Relaxed crystal structures

FePtAl2 (Fm-3m), relaxed in r2SCAN:
{"group": "Fm-3m", "cell": {"a": 5.956}, "sites": [["Fe", "4a", 0, 0, 0], ["Pt", "4b", 0.5, 0.5, 0.5], ["Al", "8c", 0.25, 0.25, 0.25]]}

Sc2FePt (Fm-3m), relaxed in r2SCAN:
{"group": "Fm-3m", "cell": {"a": 6.451}, "sites": [["Fe", "4a", 0, 0, 0], ["Pt", "4b", 0.5, 0.5, 0.5], ["Sc", "8c", 0.25, 0.25, 0.25]]}

FePtBe2 (I4/mmm), relaxed in r2SCAN:
{"group": "I4/mmm", "cell": {"a": 4.027, "c": 5.262}, "sites": [["Fe", "2a", 0, 0, 0], ["Pt", "2b", 0, 0, 0.5], ["Be", "4d", 0, 0.5, 0.25]]}

FePtSi2 (P21/m), relaxed in r2SCAN:
{"group": "P2_1/m", "cell": {"a": 5.397, "b": 3.299, "c": 6.041, "beta": 90.57}, "sites": [["Fe", "2e", 0.0034, 0.25, 0.3073], ["Pt", "2e", 0.5011, 0.25, 0.2048], ["Si", "2e", 0.1607, 0.25, 0.932], ["Si", "2e", 0.7053, 0.25, 0.5715]]}

FePtSi2 (Pmn21), relaxed in PBEsol:
{"group": "Pmn2_1", "cell": {"a": 3.149, "b": 5.414, "c": 6.141}, "sites": [["Fe", "2a", 0, 0.7567, 0.3], ["Pt", "2a", 0, 0.2591, 0.1997], ["Si", "2a", 0, 0.9373, 0.9443], ["Si", "2a", 0, 0.4222, 0.5714]]}

MnPtSi2 (P21/m), relaxed in PBEsol:
{"group": "P2_1/m", "cell": {"a": 5.5, "b": 3.092, "c": 6.211, "beta": 90.92}, "sites": [["Mn", "2e", 0.0048, 0.25, 0.3056], ["Pt", "2e", 0.5035, 0.25, 0.2061], ["Si", "2e", 0.1626, 0.25, 0.941], ["Si", "2e", 0.7073, 0.25, 0.5613]]}

FePtSi2 (Pmc21), relaxed in PBEsol:
{"group": "Pmc2_1", "cell": {"a": 3.093, "b": 6.157, "c": 5.435}, "sites": [["Fe", "2a", 0, 0.0471, 0.003], ["Pt", "2b", 0.5, 0.4426, 1.0011], ["Si", "2a", 0, 0.7126, 0.1777], ["Si", "2b", 0.5, 0.162, 0.3096]]}

FePtGe2 (Pmc21), relaxed in r2SCAN:
{"group": "Pmc2_1", "cell": {"a": 3.529, "b": 6.125, "c": 5.591}, "sites": [["Fe", "2a", 0, 0.0572, 0.003], ["Pt", "2b", 0.5, 0.439, -0.0043], ["Ge", "2a", 0, 0.6878, 0.179], ["Ge", "2b", 0.5, 0.1522, 0.3057]]}

FePtSi2 (Pmc21), relaxed in r2SCAN:
{"group": "Pmc2_1", "cell": {"a": 3.242, "b": 6.058, "c": 5.426}, "sites": [["Fe", "2a", 0, 0.051, 0.003], ["Pt", "2b", 0.5, 0.4404, 0.0003], ["Si", "2a", 0, 0.7052, 0.1742], ["Si", "2b", 0.5, 0.158, 0.3132]]}

FePtSi2 (Pmn21), relaxed in r2SCAN:
{"group": "Pmn2_1", "cell": {"a": 3.37, "b": 10.731, "c": 5.997}, "sites": [["Fe", "2a", 0, 0.8836, 0.305], ["Fe", "2a", 0, 0.1223, 0.1892], ["Pt", "2a", 0, 0.3705, 0.3041], ["Pt", "2a", 0, 0.6307, 0.2055], ["Si", "2a", 0, 0.9671, 0.921], ["Si", "2a", 0, 0.1943, 0.5684], ["Si", "2a", 0, 0.4626, 0.9319], ["Si", "2a", 0, 0.7362, 0.5779]]}

FePtSi2 (P21/c), relaxed in r2SCAN:
{"group": "P2_1/c", "cell": {"a": 6.319, "b": 6.127, "c": 5.495, "beta": 89.7}, "sites": [["Fe", "4e", 0.8858, 0.3024, 0.0057], ["Pt", "4e", 0.364, 0.3024, -0.0039], ["Si", "4e", 0.8946, 0.9543, 0.1864], ["Si", "4e", 0.353, 0.919, 0.181]]}
